Relaxed structures: amorphous Ta0.7P0.3O2.5 on GaN

The learned potential PET-MAD made the insulator by melting and quenching. DFT then relaxed each cell, the stacks only partly.

A periodic stack with two interfaces, and hydrogen caps where the channel is cut (Ga120H18N120O84P9Ta21), relaxed in r2SCAN:
372
Lattice="9.5674 5.5237 0 -9.5674 5.5237 0 0 0 46.5673" pbc="T T T"
Ga 4.765 2.751 0.021
Ga -3.09 5.574 0.01
Ga -1.564 2.725 0.083
Ga -4.771 2.8 0.055
Ga 1.569 2.787 0.064
Ga -1.629 8.327 0.051
Ga 0.021 11.008 0.093
Ga 0.034 5.553 0.168
N 4.765 4.623 0.548
N -3.185 1.845 0.624
N 3.152 1.85 0.646
N -7.904 4.621 0.647
N -4.711 4.662 0.625
N 3.197 7.378 0.63
N 0.021 1.816 0.697
N -1.554 4.575 0.662
N 1.645 4.614 0.68
N 7.957 4.611 0.704
N -3.205 7.382 0.69
N 0.002 7.444 0.656
Ga 4.776 4.61 2.547
Ga 0.007 1.836 2.626
Ga 3.182 1.837 2.593
Ga -7.958 4.603 2.592
Ga -4.775 4.617 2.582
Ga -1.595 4.597 2.618
Ga 1.615 4.603 2.611
Ga 7.966 4.603 2.618
Ga -3.193 7.367 2.614
Ga 0.002 7.391 2.603
Ga 3.185 7.361 2.578
Ga 6.376 7.361 2.591
N 0 0 3.237
N -4.784 2.762 3.237
N -1.595 2.762 3.237
N 1.595 2.762 3.237
N 4.784 2.762 3.237
N -6.378 5.524 3.237
N -3.189 5.524 3.237
N 0 5.524 3.237
N 3.189 5.524 3.237
N 6.378 5.524 3.237
N -1.595 8.286 3.237
N 1.595 8.286 3.237
Ga 0 0 5.194
Ga -4.784 2.762 5.194
Ga -1.595 2.762 5.194
Ga 1.595 2.762 5.194
Ga 4.784 2.762 5.194
Ga -6.378 5.524 5.194
Ga -3.189 5.524 5.194
Ga 0 5.524 5.194
Ga 3.189 5.524 5.194
Ga 6.378 5.524 5.194
Ga -1.595 8.286 5.194
Ga 1.595 8.286 5.194
N -3.189 1.841 5.835
N 0 1.841 5.835
N 3.189 1.841 5.835
N -7.973 4.603 5.835
N -4.784 4.603 5.835
N -1.595 4.603 5.835
N 1.595 4.603 5.835
N 4.784 4.603 5.835
N 7.973 4.603 5.835
N -3.189 7.365 5.835
N 0 7.365 5.835
N 3.189 7.365 5.835
Ga -3.189 1.841 7.792
Ga 0 1.841 7.792
Ga 3.189 1.841 7.792
Ga -7.973 4.603 7.792
Ga -4.784 4.603 7.792
Ga -1.595 4.603 7.792
Ga 1.595 4.603 7.792
Ga 4.784 4.603 7.792
Ga 7.973 4.603 7.792
Ga -3.189 7.365 7.792
Ga 0 7.365 7.792
Ga 3.189 7.365 7.792
N 0 0 8.432
N -4.784 2.762 8.432
N -1.595 2.762 8.432
N 1.595 2.762 8.432
N 4.784 2.762 8.432
N -6.378 5.524 8.432
N -3.189 5.524 8.432
N 0 5.524 8.432
N 3.189 5.524 8.432
N 6.378 5.524 8.432
N -1.595 8.286 8.432
N 1.595 8.286 8.432
Ga 0 0 10.389
Ga -4.784 2.762 10.389
Ga -1.595 2.762 10.389
Ga 1.595 2.762 10.389
Ga 4.784 2.762 10.389
Ga -6.378 5.524 10.389
Ga -3.189 5.524 10.389
Ga 0 5.524 10.389
Ga 3.189 5.524 10.389
Ga 6.378 5.524 10.389
Ga -1.595 8.286 10.389
Ga 1.595 8.286 10.389
N -3.189 1.841 11.029
N 0 1.841 11.029
N 3.189 1.841 11.029
N -7.973 4.603 11.029
N -4.784 4.603 11.029
N -1.595 4.603 11.029
N 1.595 4.603 11.029
N 4.784 4.603 11.029
N 7.973 4.603 11.029
N -3.189 7.365 11.029
N 0 7.365 11.029
N 3.189 7.365 11.029
H -3.189 1.841 12.049
H 0 1.841 12.049
H 3.189 1.841 12.049
H -7.973 4.603 12.049
H -1.595 4.603 12.049
H 4.784 4.603 12.049
H -3.189 7.365 12.049
H 0 7.365 12.049
H 3.189 7.365 12.049
H -3.189 1.841 16.009
H 0 1.841 16.009
H 3.189 1.841 16.009
H -7.973 4.603 16.009
H -1.595 4.603 16.009
H 4.784 4.603 16.009
H -3.189 7.365 16.009
H 0 7.365 16.009
H 3.189 7.365 16.009
N -3.189 1.841 17.029
N 0 1.841 17.029
N 3.189 1.841 17.029
N -7.973 4.603 17.029
N -4.784 4.603 17.029
N -1.595 4.603 17.029
N 1.595 4.603 17.029
N 4.784 4.603 17.029
N 7.973 4.603 17.029
N -3.189 7.365 17.029
N 0 7.365 17.029
N 3.189 7.365 17.029
Ga 0 0 17.669
Ga -4.784 2.762 17.669
Ga -1.595 2.762 17.669
Ga 1.595 2.762 17.669
Ga 4.784 2.762 17.669
Ga -6.378 5.524 17.669
Ga -3.189 5.524 17.669
Ga 0 5.524 17.669
Ga 3.189 5.524 17.669
Ga 6.378 5.524 17.669
Ga -1.595 8.286 17.669
Ga 1.595 8.286 17.669
N 0 0 19.626
N -4.784 2.762 19.626
N -1.595 2.762 19.626
N 1.595 2.762 19.626
N 4.784 2.762 19.626
N -6.378 5.524 19.626
N -3.189 5.524 19.626
N 0 5.524 19.626
N 3.189 5.524 19.626
N 6.378 5.524 19.626
N -1.595 8.286 19.626
N 1.595 8.286 19.626
Ga -3.189 1.841 20.266
Ga 0 1.841 20.266
Ga 3.189 1.841 20.266
Ga -7.973 4.603 20.266
Ga -4.784 4.603 20.266
Ga -1.595 4.603 20.266
Ga 1.595 4.603 20.266
Ga 4.784 4.603 20.266
Ga 7.973 4.603 20.266
Ga -3.189 7.365 20.266
Ga 0 7.365 20.266
Ga 3.189 7.365 20.266
N -3.189 1.841 22.223
N 0 1.841 22.223
N 3.189 1.841 22.223
N -7.973 4.603 22.223
N -4.784 4.603 22.223
N -1.595 4.603 22.223
N 1.595 4.603 22.223
N 4.784 4.603 22.223
N 7.973 4.603 22.223
N -3.189 7.365 22.223
N 0 7.365 22.223
N 3.189 7.365 22.223
Ga 0 0 22.863
Ga -4.784 2.762 22.863
Ga -1.595 2.762 22.863
Ga 1.595 2.762 22.863
Ga 4.784 2.762 22.863
Ga -6.378 5.524 22.863
Ga -3.189 5.524 22.863
Ga 0 5.524 22.863
Ga 3.189 5.524 22.863
Ga 6.378 5.524 22.863
Ga -1.595 8.286 22.863
Ga 1.595 8.286 22.863
N 0 0 24.82
N -4.784 2.762 24.82
N -1.595 2.762 24.82
N 1.595 2.762 24.82
N 4.784 2.762 24.82
N -6.378 5.524 24.82
N -3.189 5.524 24.82
N 0 5.524 24.82
N 3.189 5.524 24.82
N 6.378 5.524 24.82
N -1.595 8.286 24.82
N 1.595 8.286 24.82
Ga -1.598 4.593 25.447
Ga 1.601 4.601 25.445
Ga 7.973 4.605 25.447
Ga -0.005 7.374 25.443
Ga -0.004 1.837 25.465
Ga -3.185 1.851 25.479
Ga -4.796 4.6 25.461
Ga 4.773 4.601 25.502
Ga -6.364 7.363 25.453
Ga -3.192 7.37 25.466
Ga 3.182 7.361 25.471
Ga 1.589 10.119 25.483
N -0.001 1.826 27.407
N -3.185 1.88 27.443
N -4.826 4.584 27.404
N -1.615 4.574 27.392
N 1.583 4.588 27.377
N 7.949 4.605 27.354
N 3.157 7.344 27.418
N -6.334 7.354 27.366
N -3.196 7.353 27.413
N -0.036 7.363 27.371
N 1.567 10.082 27.442
N 4.742 4.61 27.496
Ga -0.035 5.506 27.919
Ga 1.62 2.735 27.957
Ga -3.218 5.503 27.963
Ga 6.374 5.546 28.015
Ga -1.613 8.293 28.01
Ga 4.749 8.277 28.035
Ga -1.562 2.757 28.097
Ga -6.411 5.525 28.051
Ga 3.129 5.517 28.102
Ga 9.548 5.511 28.064
Ga 1.551 8.245 28.064
Ga -4.776 8.264 28.13
O 1.913 2.604 29.731
O -3.257 5.246 29.771
O -6.612 5.644 29.841
O 0.096 5.585 29.761
O 6.574 5.631 29.823
O -1.646 8.538 29.843
O -1.265 2.859 29.925
O 9.336 5.431 29.865
O 1.354 7.78 29.902
O 4.53 8.118 29.86
O 2.66 5.673 29.976
O -4.586 8.182 29.952
P 1.298 6.305 30.371
Ta 7.843 4.62 30.733
Ta 2.63 1.555 31.043
P -0.864 3.093 31.385
Ta -3.398 5.316 31.564
O -5.111 6.266 31.734
Ta 4.192 8.005 31.66
O 0.51 3.417 31.771
Ta -4.279 8.217 31.85
O 1.07 6.194 31.902
O 3.417 3.023 32.032
O -1.936 4.029 31.994
O 6.374 4.185 32.029
O -1.167 1.598 32.066
O -2.689 6.94 32.065
O 1.307 0.787 32.216
O -4.506 3.872 32.386
O 2.511 8.225 32.403
O -0.639 10.304 32.469
O 4.914 6.582 32.717
P -0.108 0.641 32.782
Ta 1.563 6.963 33.629
O -4.481 7.877 33.901
O -0.036 0.935 34.257
Ta 5.179 6.735 34.589
O 0.251 7.842 34.574
O 3.168 7.352 34.718
O 6.929 6.244 34.8
O 1.6 5.535 34.854
O -2.188 7.712 34.893
O -4.033 3 34.998
O -1.315 3.293 34.988
O -3.69 5.712 35.003
P -3.665 7.251 34.997
Ta -1.135 1.557 35.847
O 4.414 5.298 35.754
Ta -2.743 4.072 36.008
Ta -0.793 7.282 36.2
O -4.137 7.875 36.336
O -1.497 5.617 36.458
Ta 2.565 6.371 36.458
O 0.495 1.484 36.796
O 3.019 2.452 36.788
O 8.262 5.231 36.778
O -7.204 4.847 36.866
O -2.355 2.451 37.035
O 0.901 7.031 37.058
Ta 4.352 3.799 37.187
O 3.531 7.802 37.209
O -4.09 4.402 37.45
O -1.511 8.434 37.563
O 2.9 4.995 37.688
Ta -7.43 6.612 37.664
O 6.095 4.501 37.753
P -1.94 9.914 37.85
Ta -5.814 4.096 37.991
O -0.227 3.613 38.562
O -6.094 5.798 38.843
O 4.215 3.258 39.068
O 1.333 1.719 39.336
O 8.033 4.766 39.257
P 0.118 2.662 39.608
O 3.491 8.687 39.692
O -1.001 1.725 40.129
O 5.689 6.811 40.166
Ta 4.215 3.908 40.804
Ta 7.301 5.938 40.825
O 0.708 3.409 40.935
O 3.446 5.583 40.921
Ta 4.087 7.474 40.944
O -1.145 5.194 41.003
O 5.92 4.37 41.077
P -0.024 4.601 41.697
O 3.692 2.591 42.103
O -1.31 10.227 42.095
O 1.178 5.434 42.194
O -4.648 2.927 42.262
O -5.665 5.22 42.395
O 7.142 6.903 42.403
O 2.577 7.799 42.38
O -3.303 7.035 42.934
O 0.172 1.477 43.043
O -0.489 3.899 43.08
O -0.758 7.03 43.151
Ta -5.184 6.838 43.309
Ta -6.009 3.65 43.517
Ta 8.15 5.718 43.654
Ta 1.454 6.606 43.745
P -0.016 2.681 43.928
P -2.051 7.03 43.917
O 2.934 5.833 44.592
O 1.853 8.401 44.65
O -6.14 5.464 44.671
O 6.634 5.49 44.725
O -1.268 2.361 44.806
O -4.884 3.023 44.81
O 1.208 3.011 44.774
O -2.416 5.806 44.821
O -5.068 7.909 44.818
O -2.074 8.302 44.803
O -0.101 10.698 44.886
O 0.379 5.843 45.002
Ga 3.17 5.563 46.444
Ga 6.397 5.517 46.53
Ga -6.329 5.555 46.527
Ga 1.623 8.337 46.541

A periodic stack with two interfaces, and hydrogen caps where the channel is cut (Ga120H18N120O84P9Ta21), relaxed in r2SCAN:
372
Lattice="9.5674 5.5237 0 -9.5674 5.5237 0 0 0 47.4919" pbc="T T T"
Ga 0.006 5.504 0.012
Ga 3.212 5.469 0.034
Ga -1.588 8.286 0.02
Ga 1.603 2.759 0.067
Ga 1.578 8.271 0.055
Ga 0.015 11.037 0.062
Ga -1.574 2.729 0.169
N -4.809 4.555 0.555
N 4.854 4.588 0.643
N 7.948 4.617 0.623
N -3.18 7.327 0.561
N 3.161 7.334 0.619
N 6.317 7.378 0.602
N 0.034 1.802 0.714
N -1.586 4.586 0.674
N 1.589 4.607 0.661
N -0.017 7.342 0.663
N -6.357 7.367 0.696
N 1.61 10.114 0.671
Ga 0.014 1.832 2.636
Ga -7.967 4.605 2.604
Ga -4.791 4.591 2.552
Ga -1.592 4.608 2.612
Ga 1.593 4.606 2.601
Ga 4.802 4.599 2.579
Ga 7.961 4.61 2.581
Ga -6.372 7.366 2.609
Ga -3.191 7.362 2.563
Ga -0.002 7.361 2.603
Ga 3.188 7.362 2.582
Ga 6.355 7.359 2.575
N 0 0 3.237
N -4.784 2.762 3.237
N -1.595 2.762 3.237
N 1.595 2.762 3.237
N 4.784 2.762 3.237
N -6.378 5.524 3.237
N -3.189 5.524 3.237
N 0 5.524 3.237
N 3.189 5.524 3.237
N 6.378 5.524 3.237
N -1.595 8.286 3.237
N 1.595 8.286 3.237
Ga 0 0 5.194
Ga -4.784 2.762 5.194
Ga -1.595 2.762 5.194
Ga 1.595 2.762 5.194
Ga 4.784 2.762 5.194
Ga -6.378 5.524 5.194
Ga -3.189 5.524 5.194
Ga 0 5.524 5.194
Ga 3.189 5.524 5.194
Ga 6.378 5.524 5.194
Ga -1.595 8.286 5.194
Ga 1.595 8.286 5.194
N -3.189 1.841 5.835
N 0 1.841 5.835
N 3.189 1.841 5.835
N -7.973 4.603 5.835
N -4.784 4.603 5.835
N -1.595 4.603 5.835
N 1.595 4.603 5.835
N 4.784 4.603 5.835
N 7.973 4.603 5.835
N -3.189 7.365 5.835
N 0 7.365 5.835
N 3.189 7.365 5.835
Ga -3.189 1.841 7.791
Ga 0 1.841 7.791
Ga 3.189 1.841 7.791
Ga -7.973 4.603 7.791
Ga -4.784 4.603 7.791
Ga -1.595 4.603 7.791
Ga 1.595 4.603 7.791
Ga 4.784 4.603 7.791
Ga 7.973 4.603 7.791
Ga -3.189 7.365 7.791
Ga 0 7.365 7.791
Ga 3.189 7.365 7.791
N 0 0 8.432
N -4.784 2.762 8.432
N -1.595 2.762 8.432
N 1.595 2.762 8.432
N 4.784 2.762 8.432
N -6.378 5.524 8.432
N -3.189 5.524 8.432
N 0 5.524 8.432
N 3.189 5.524 8.432
N 6.378 5.524 8.432
N -1.595 8.286 8.432
N 1.595 8.286 8.432
Ga 0 0 10.389
Ga -4.784 2.762 10.389
Ga -1.595 2.762 10.389
Ga 1.595 2.762 10.389
Ga 4.784 2.762 10.389
Ga -6.378 5.524 10.389
Ga -3.189 5.524 10.389
Ga 0 5.524 10.389
Ga 3.189 5.524 10.389
Ga 6.378 5.524 10.389
Ga -1.595 8.286 10.389
Ga 1.595 8.286 10.389
N -3.189 1.841 11.029
N 0 1.841 11.029
N 3.189 1.841 11.029
N -7.973 4.603 11.029
N -4.784 4.603 11.029
N -1.595 4.603 11.029
N 1.595 4.603 11.029
N 4.784 4.603 11.029
N 7.973 4.603 11.029
N -3.189 7.365 11.029
N 0 7.365 11.029
N 3.189 7.365 11.029
H -3.189 1.841 12.049
H 0 1.841 12.049
H 3.189 1.841 12.049
H -7.973 4.603 12.049
H -1.595 4.603 12.049
H 4.784 4.603 12.049
H -3.189 7.365 12.049
H 0 7.365 12.049
H 3.189 7.365 12.049
H -3.189 1.841 16.009
H 0 1.841 16.009
H 3.189 1.841 16.009
H -7.973 4.603 16.009
H -1.595 4.603 16.009
H 4.784 4.603 16.009
H -3.189 7.365 16.009
H 0 7.365 16.009
H 3.189 7.365 16.009
N -3.189 1.841 17.029
N 0 1.841 17.029
N 3.189 1.841 17.029
N -7.973 4.603 17.029
N -4.784 4.603 17.029
N -1.595 4.603 17.029
N 1.595 4.603 17.029
N 4.784 4.603 17.029
N 7.973 4.603 17.029
N -3.189 7.365 17.029
N 0 7.365 17.029
N 3.189 7.365 17.029
Ga 0 0 17.669
Ga -4.784 2.762 17.669
Ga -1.595 2.762 17.669
Ga 1.595 2.762 17.669
Ga 4.784 2.762 17.669
Ga -6.378 5.524 17.669
Ga -3.189 5.524 17.669
Ga 0 5.524 17.669
Ga 3.189 5.524 17.669
Ga 6.378 5.524 17.669
Ga -1.595 8.286 17.669
Ga 1.595 8.286 17.669
N 0 0 19.626
N -4.784 2.762 19.626
N -1.595 2.762 19.626
N 1.595 2.762 19.626
N 4.784 2.762 19.626
N -6.378 5.524 19.626
N -3.189 5.524 19.626
N 0 5.524 19.626
N 3.189 5.524 19.626
N 6.378 5.524 19.626
N -1.595 8.286 19.626
N 1.595 8.286 19.626
Ga -3.189 1.841 20.266
Ga 0 1.841 20.266
Ga 3.189 1.841 20.266
Ga -7.973 4.603 20.266
Ga -4.784 4.603 20.266
Ga -1.595 4.603 20.266
Ga 1.595 4.603 20.266
Ga 4.784 4.603 20.266
Ga 7.973 4.603 20.266
Ga -3.189 7.365 20.266
Ga 0 7.365 20.266
Ga 3.189 7.365 20.266
N -3.189 1.841 22.223
N 0 1.841 22.223
N 3.189 1.841 22.223
N -7.973 4.603 22.223
N -4.784 4.603 22.223
N -1.595 4.603 22.223
N 1.595 4.603 22.223
N 4.784 4.603 22.223
N 7.973 4.603 22.223
N -3.189 7.365 22.223
N 0 7.365 22.223
N 3.189 7.365 22.223
Ga 0 0 22.863
Ga -4.784 2.762 22.863
Ga -1.595 2.762 22.863
Ga 1.595 2.762 22.863
Ga 4.784 2.762 22.863
Ga -6.378 5.524 22.863
Ga -3.189 5.524 22.863
Ga 0 5.524 22.863
Ga 3.189 5.524 22.863
Ga 6.378 5.524 22.863
Ga -1.595 8.286 22.863
Ga 1.595 8.286 22.863
N 0 0 24.82
N -4.784 2.762 24.82
N -1.595 2.762 24.82
N 1.595 2.762 24.82
N 4.784 2.762 24.82
N -6.378 5.524 24.82
N -3.189 5.524 24.82
N 0 5.524 24.82
N 3.189 5.524 24.82
N 6.378 5.524 24.82
N -1.595 8.286 24.82
N 1.595 8.286 24.82
Ga -3.189 1.845 25.437
Ga -1.593 10.125 25.438
Ga 0.003 1.848 25.452
Ga -7.967 4.601 25.492
Ga -4.787 4.608 25.459
Ga -1.602 4.604 25.481
Ga 1.596 4.606 25.463
Ga 4.777 4.615 25.478
Ga -6.383 7.361 25.497
Ga -3.187 7.372 25.452
Ga 0.009 7.373 25.491
Ga 3.187 7.359 25.475
N -3.178 1.849 27.366
N 0.008 1.865 27.384
N -4.796 4.615 27.381
N 1.585 4.618 27.383
N 7.982 4.614 27.361
N -3.183 7.411 27.376
N 3.195 7.354 27.411
N 3.181 1.842 27.497
N -7.965 4.615 27.47
N -1.632 4.612 27.458
N 4.775 4.651 27.458
N 0.024 7.398 27.469
Ga -0.001 0.018 27.99
Ga -4.765 2.764 27.991
Ga -1.598 2.761 28.026
Ga 4.789 2.788 28.022
Ga -3.231 5.566 28.049
Ga 6.407 5.554 27.977
Ga -1.586 8.31 28.035
Ga 1.565 2.794 28.072
Ga -6.357 5.503 28.126
Ga -0.019 5.538 28.052
Ga 3.146 5.543 28.112
Ga 1.642 8.288 28.142
O -0.272 0.191 29.822
O -1.651 2.325 29.844
O -4.697 2.842 29.797
O -3.6 5.969 29.77
O 1.372 3.041 29.896
O 4.809 3.049 29.886
O -0.013 5.459 29.861
O 6.774 5.583 29.877
O 2.102 8.378 29.921
O -1.743 8.513 29.87
O -6.197 5.334 30.005
O 2.793 5.453 29.95
P -1.522 0.896 30.367
Ta 1.374 4.641 30.824
Ta -3.217 8.921 30.892
Ta 3.538 8.973 30.966
Ta -4.796 6.254 31.194
O -1.443 0.91 31.886
O -4.669 4.681 32.016
O -3.434 7.444 31.967
O 6.356 4.654 32.299
O -6.167 7.213 32.346
O 2.318 9.675 32.344
O 2.245 3.874 32.426
O 4.261 7.707 32.438
O 0.137 5.283 32.492
O 1.143 7.442 33.129
P 3.11 2.923 33.256
O -0.22 9.893 33.288
Ta 7.739 5.215 33.45
P 0.2 6.32 33.572
O -1.244 7.038 33.656
O 4.245 3.542 33.927
P 4.519 7.92 33.933
Ta 1.525 9.231 33.944
O 1.961 2.387 34.384
O -3.805 3.267 34.367
O -1.83 1.175 34.583
O 3.301 8.587 34.57
O -2.345 9.133 34.556
O -7.872 5.471 34.733
O 4.914 6.634 34.684
P -2.108 7.651 34.841
O -3.356 6.815 34.931
O 0.527 5.858 34.986
P -7.261 6.717 35.34
O -5.74 6.671 35.265
O 0.978 8.411 35.701
Ta -3.106 2.051 35.793
O -1.356 7.505 36.146
O -1.993 3.409 36.548
O 6.71 5.808 36.65
Ta -4.4 6.542 36.697
O 1.812 1.245 36.784
Ta 0.457 6.964 36.784
O -5.559 4.914 37.049
O -3.795 8.452 37.02
O 5.118 7.811 37.238
O -0.459 5.263 37.37
O -2.927 5.557 37.426
O 2.29 6.732 37.536
P -1.772 4.51 37.708
Ta 6.151 4.539 37.833
O -5.553 7.128 38.07
Ta -6.795 5.598 38.261
O -0.066 7.878 38.394
O 4.697 5.472 38.538
Ta 3.809 7.251 38.453
O 0.965 10.398 38.539
O -1.849 3.903 39.033
O -1.96 9.904 38.968
O 3.267 9.107 39.123
Ta -0.18 9.341 39.601
O -6.614 6.25 40.086
O 3.716 7.021 40.42
O 1.216 8.497 40.756
O -0.05 10.927 40.921
O -3.924 7.095 41.086
O -1.421 8.568 41.139
Ta 3.046 8.625 41.136
O -4.859 4.242 41.267
Ta -5.449 5.956 41.539
O -7.186 4.856 42.136
Ta -2.676 7.891 42.241
Ta -9.005 5.368 42.621
O 3.34 8.198 43.1
O 6.115 3.68 43.292
O 8.403 6.149 43.292
O -5.365 6.534 43.301
O -1.853 6.515 43.25
O 1.408 1.358 43.365
O 3.26 3.516 43.539
O 4.45 6.127 43.591
O -3.752 2.583 43.693
O -1.429 3.493 43.66
O 0.107 9.257 43.663
P 4.391 7.601 44.031
Ta -2.144 1.693 44.403
Ta 4.565 4.373 44.461
Ta -1.564 5.113 44.508
Ta 2.828 1.799 44.576
P 0.029 9.176 45.207
O 6.43 5.835 45.482
O 4.168 7.937 45.511
O 4.661 2.745 45.619
O -1.267 8.456 45.643
O -3.003 5.123 45.65
O -0.164 5.442 45.656
O -6.496 5.823 45.684
O 1.259 8.416 45.71
O 0.024 10.637 45.716
O 1.727 2.721 45.765
O 3.529 5.185 45.785
O -1.337 2.351 45.903
Ga 6.387 5.562 47.371
Ga 4.703 8.235 47.364
Ga -6.398 5.546 47.478
Ga -3.19 5.457 47.476
Ga -4.8 8.273 47.475
